Relaxed point defects in ZrHf4C4N (C2/m)

Each is one defect in a periodic cell, named by the atoms that it adds and removes. Nearby atoms may have rearranged, and its site needn't be the most stable one. Unless it was free, the lattice is the bulk crystal's, which may come from another functional.

Cu in place of one Hf atom (C32CuHf31N8Zr8), relaxed in r2SCAN:
80
Lattice="3.9499 -6.5553 -6.9864 -3.9499 -6.5553 6.9864 -2.9663 0 -13.9757" pbc="T T T"
N -0.99 -6.555 -17.467
Hf -0.017 -6.555 -15.372
C -1.474 -8.197 -14.688
C -1.474 -4.914 -14.688
Zr -2.963 -9.83 -13.976
Zr -2.961 -6.555 -13.975
Zr -2.963 -3.281 -13.976
Zr -2.962 0 -13.956
C 0.969 -6.555 -13.268
Hf -0.487 -8.196 -12.574
Hf -0.487 -4.914 -12.574
C -1.972 -9.844 -11.839
C -1.974 -6.555 -11.844
C -1.972 -3.266 -11.839
Hf -3.427 -11.483 -11.178
Hf -3.438 -8.194 -11.183
Hf 2.001 -6.555 -11.203
Hf -3.438 -4.916 -11.183
Hf -3.427 -1.628 -11.178
N 0.504 -8.184 -10.486
N -4.921 -6.555 -10.472
N 0.504 -4.927 -10.486
Hf -0.987 -9.879 -9.779
Hf -0.996 -6.555 -9.768
Hf -0.987 -3.231 -9.779
C -2.534 -11.403 -9.089
C -2.456 -8.191 -9.112
C 2.973 -6.555 -9.114
C -2.456 -4.92 -9.112
C -2.534 -1.707 -9.089
Hf -3.948 -9.833 -8.378
Hf 1.485 -8.197 -8.389
Hf -3.944 -6.555 -8.368
Hf 1.485 -4.914 -8.389
Hf -3.948 -3.277 -8.378
C 0.026 -9.848 -7.726
C -5.405 -8.19 -7.708
C 0.029 -6.555 -7.713
C -5.405 -4.921 -7.708
C 0.026 -3.263 -7.726
Zr -1.472 -11.5 -7.039
Zr -1.477 -8.201 -6.986
Zr -1.477 -4.91 -6.986
Zr -1.472 -1.611 -7.039
C -2.981 -9.836 -6.268
C 2.445 -8.198 -6.268
C 2.445 -4.912 -6.268
C -2.981 -3.274 -6.268
C -2.987 -6.555 -6.247
Hf 1 -9.838 -5.593
Hf 0.981 -6.555 -5.588
Hf 1 -3.273 -5.593
Hf -4.432 -8.181 -5.541
Hf -4.432 -4.93 -5.541
C -0.48 -11.486 -4.865
C -0.485 -8.197 -4.868
C -5.945 -6.555 -4.893
C -0.485 -4.913 -4.868
C -0.48 -1.625 -4.865
Hf -1.948 -9.848 -4.219
Hf -2.008 -6.555 -4.176
Hf -1.948 -3.263 -4.219
N -3.343 -8.307 -3.539
N -3.343 -4.803 -3.539
Hf 0.49 -11.475 -2.784
Hf 0.478 -8.199 -2.788
Hf 0.478 -4.912 -2.788
Hf 0.49 -1.636 -2.784
Cu -5.547 -6.555 -2.744
C -0.966 -9.84 -2.126
C -0.989 -6.555 -2.133
C -0.966 -3.271 -2.126
Hf -2.494 -8.174 -1.431
Hf -2.494 -4.937 -1.431
C -3.868 -6.555 -0.668
C -1.492 -8.202 0.73
C -1.492 -4.909 0.73
Hf -2.954 -6.555 1.382
N -1.979 -9.823 3.487
N -1.979 -3.288 3.487

Cu in place of one Zr atom (C32CuHf32N8Zr7), relaxed in r2SCAN:
80
Lattice="3.9499 -6.5553 -6.9864 -3.9499 -6.5553 6.9864 -2.9663 0 -13.9757" pbc="T T T"
Hf -0.01 -6.554 -15.391
C -1.466 -8.192 -14.703
C -1.466 -4.915 -14.704
C 0.949 -6.554 -13.262
Hf -0.505 -8.195 -12.589
Hf -0.505 -4.912 -12.589
C -1.988 -9.846 -11.861
C -1.99 -6.554 -11.85
C -1.988 -3.261 -11.861
Hf -3.44 -11.5 -11.24
Hf -3.453 -8.199 -11.192
Hf 1.963 -6.554 -11.194
Hf -3.453 -4.908 -11.192
Hf -3.44 -1.608 -11.24
N 0.479 -8.194 -10.492
N 0.479 -4.913 -10.492
Hf -1.001 -9.828 -9.772
Hf -1.006 -6.554 -9.776
Hf -1.001 -3.279 -9.772
C 2.921 -6.554 -9.184
C -2.469 -11.469 -9.119
C -2.456 -8.194 -9.123
C -2.456 -4.913 -9.123
C -2.469 -1.638 -9.119
Hf -3.961 -9.826 -8.397
Hf -3.963 -6.554 -8.384
Hf -3.961 -3.281 -8.397
Hf 1.504 -8.172 -8.345
Hf 1.504 -4.935 -8.345
C 0.014 -9.833 -7.715
C -5.362 -8.23 -7.728
C 0.036 -6.554 -7.701
C -5.362 -4.877 -7.728
C 0.014 -3.274 -7.714
Zr -1.489 -11.47 -6.991
Zr -1.479 -8.194 -6.984
Zr -1.479 -4.913 -6.984
Zr -1.489 -1.637 -6.991
Cu -6.394 -6.554 -6.935
C -2.986 -9.834 -6.26
C -2.99 -6.554 -6.267
C -2.986 -3.273 -6.26
C 2.371 -8.248 -6.237
C 2.371 -4.86 -6.237
Hf 0.983 -9.844 -5.568
Hf -4.456 -8.183 -5.609
Hf 1.023 -6.554 -5.6
Hf -4.456 -4.924 -5.609
Hf 0.983 -3.263 -5.568
C -0.512 -11.473 -4.861
C -0.512 -1.634 -4.861
C -0.514 -8.198 -4.848
C -5.904 -6.554 -4.818
C -0.514 -4.909 -4.848
Hf -1.971 -9.836 -4.2
Hf -1.949 -6.554 -4.201
Hf -1.971 -3.271 -4.2
N 1.971 -9.835 -3.492
N -3.456 -8.199 -3.485
N 1.984 -6.554 -3.508
N -3.456 -4.908 -3.485
N 1.971 -3.272 -3.492
Hf 0.48 -8.204 -2.783
Hf -4.944 -6.554 -2.797
Hf 0.48 -4.903 -2.783
Hf 0.453 -11.511 -2.741
Hf 0.453 -1.596 -2.741
C -0.984 -9.85 -2.111
C -0.983 -6.554 -2.126
C -0.984 -3.257 -2.111
Hf -2.47 -8.197 -1.389
Hf -2.47 -4.91 -1.389
C -3.928 -6.554 -0.722
Zr -0.009 -9.88 0.004
Zr -0.003 -6.554 -0.002
Zr -0.009 -3.227 0.004
C -1.51 -8.188 0.728
C -1.51 -4.919 0.728
Hf -2.965 -6.554 1.405
N -1.987 -6.554 3.508

Cu in place of one C atom (C31CuHf32N8Zr8), relaxed in r2SCAN:
80
Lattice="3.9499 -6.5553 -6.9864 -3.9499 -6.5553 6.9864 -2.9663 0 -13.9757" pbc="T T T"
Hf 0.008 -6.554 -15.362
C -1.456 -8.189 -14.698
C -1.456 -4.918 -14.698
Zr -2.948 -9.837 -13.963
Zr -2.948 -3.27 -13.963
C 0.955 -6.554 -13.247
Hf -0.516 -8.187 -12.567
Hf -0.516 -4.92 -12.567
C -1.979 -9.829 -11.85
C -1.975 -6.554 -11.843
C -1.979 -3.278 -11.85
Hf -3.47 -11.455 -11.198
Hf -3.417 -8.21 -11.184
Hf 1.992 -6.553 -11.197
Hf -3.417 -4.897 -11.184
Hf -3.47 -1.652 -11.198
N -4.932 -9.838 -10.478
N 0.492 -8.189 -10.479
N -4.934 -6.554 -10.47
N 0.492 -4.918 -10.479
N -4.932 -3.269 -10.478
Hf -0.996 -9.84 -9.766
Hf -0.999 -6.554 -9.775
Hf -0.996 -3.267 -9.766
C -2.467 -11.471 -9.124
C -2.461 -8.191 -9.114
C 2.966 -6.554 -9.108
C -2.461 -4.916 -9.114
C -2.467 -1.636 -9.125
Hf -3.967 -9.826 -8.4
Hf 1.482 -8.167 -8.383
Hf -3.946 -6.554 -8.379
Hf 1.482 -4.94 -8.383
Hf -3.967 -3.281 -8.4
C 0.029 -9.84 -7.711
C -5.405 -8.19 -7.711
C 0.024 -6.554 -7.711
C -5.405 -4.917 -7.711
C 0.029 -3.267 -7.711
Zr -1.479 -8.167 -6.99
Zr 3.944 -6.554 -6.993
Zr -1.479 -4.941 -6.99
Zr -1.586 -11.358 -6.939
Zr -1.586 -1.749 -6.939
C -2.992 -9.828 -6.261
C 2.443 -8.19 -6.265
C -2.986 -6.554 -6.27
C 2.443 -4.917 -6.265
C -2.992 -3.279 -6.261
Hf 0.986 -9.838 -5.6
Hf -4.445 -8.198 -5.609
Hf 0.988 -6.554 -5.59
Hf -4.445 -4.909 -5.609
Hf 0.986 -3.269 -5.6
C -0.495 -8.191 -4.863
C -5.938 -6.554 -4.873
C -0.495 -4.916 -4.863
C -0.495 -11.466 -4.85
C -0.495 -1.641 -4.85
Hf -1.958 -9.826 -4.203
Hf -1.961 -6.554 -4.196
Hf -1.958 -3.281 -4.203
N -3.454 -8.198 -3.502
N 1.97 -6.554 -3.498
N -3.454 -4.909 -3.502
Hf -5.024 -6.554 -2.934
Hf 0.479 -11.459 -2.765
Hf 0.508 -8.182 -2.794
Hf 0.508 -4.925 -2.794
Hf 0.479 -1.648 -2.765
C -0.977 -9.837 -2.127
C -0.971 -6.554 -2.131
C -0.977 -3.27 -2.127
Hf -2.359 -8.309 -1.452
Hf -2.359 -4.798 -1.452
Cu -3.928 -6.553 -0.684
Zr -0.008 -6.554 -0.005
C -1.498 -8.194 0.731
C -1.498 -4.913 0.731
Hf -2.873 -6.554 1.581

Cu in place of one N atom (C32CuHf32N7Zr8), relaxed in r2SCAN:
80
Lattice="3.9499 -6.5553 -6.9864 -3.9499 -6.5553 6.9864 -2.9663 0 -13.9757" pbc="T T T"
Zr 0.978 -6.555 -20.949
Hf 0.066 -6.555 -15.215
C -1.458 -8.199 -14.688
C -1.458 -4.912 -14.688
C 0.969 -6.555 -13.239
Hf -0.495 -8.2 -12.559
Hf -0.495 -4.911 -12.559
C -1.97 -9.821 -11.854
C -1.97 -3.29 -11.854
C -1.982 -6.555 -11.847
Hf -3.354 -11.351 -11.227
Hf -3.458 -8.168 -11.19
Hf 2 -6.555 -11.182
Hf -3.458 -4.943 -11.19
Hf -3.354 -1.76 -11.227
N 0.492 -8.191 -10.481
N 0.492 -4.919 -10.481
Hf -0.988 -9.823 -9.756
Hf -1.017 -6.555 -9.78
Hf -0.988 -3.287 -9.756
C -2.453 -11.463 -9.11
C -2.467 -8.189 -9.117
C 2.966 -6.555 -9.115
C -2.467 -4.921 -9.117
C -2.453 -1.648 -9.11
Hf -3.959 -9.838 -8.389
Hf 1.478 -8.2 -8.403
Hf -3.951 -6.555 -8.371
Hf 1.478 -4.911 -8.403
Hf -3.959 -3.273 -8.389
C 0.023 -9.835 -7.714
C -5.406 -8.191 -7.712
C 0.015 -6.555 -7.724
C -5.406 -4.92 -7.712
C 0.023 -3.275 -7.714
Zr -1.466 -11.46 -6.98
Zr -1.501 -8.206 -6.995
Zr -1.501 -4.904 -6.995
Zr -1.466 -1.651 -6.98
C -2.989 -9.831 -6.261
C 2.442 -8.199 -6.275
C -2.997 -6.555 -6.27
C 2.442 -4.912 -6.275
C -2.989 -3.28 -6.261
Hf 0.918 -6.555 -5.747
Hf 0.992 -9.828 -5.587
Hf -4.426 -8.189 -5.598
Hf -4.426 -4.922 -5.598
Hf 0.992 -3.283 -5.587
C -0.499 -11.476 -4.859
C -0.513 -8.203 -4.866
C -5.916 -6.555 -4.866
C -0.513 -4.907 -4.866
C -0.499 -1.634 -4.859
Hf -1.979 -9.843 -4.22
Hf -1.945 -6.555 -4.199
Hf -1.979 -3.268 -4.22
N -3.458 -8.196 -3.495
Cu 1.975 -6.555 -3.493
N -3.458 -4.914 -3.495
Hf 0.492 -11.498 -2.786
Hf -4.971 -6.555 -2.79
Hf 0.492 -1.613 -2.786
Hf 0.387 -8.315 -2.749
Hf 0.387 -4.795 -2.749
C -0.996 -9.845 -2.122
C -1.001 -6.555 -2.123
C -0.996 -3.265 -2.122
Hf -2.491 -8.189 -1.392
Hf -2.491 -4.922 -1.392
C -3.919 -6.555 -0.719
Zr 0 -9.833 0
Zr 0.005 -6.555 -0.013
Zr 0 -3.278 0
C -1.51 -8.191 0.723
C -1.51 -4.92 0.723
Hf -2.965 -6.555 1.382
N -1.975 -9.797 3.493
N -1.975 -6.555 3.493
N -1.975 -3.314 3.493
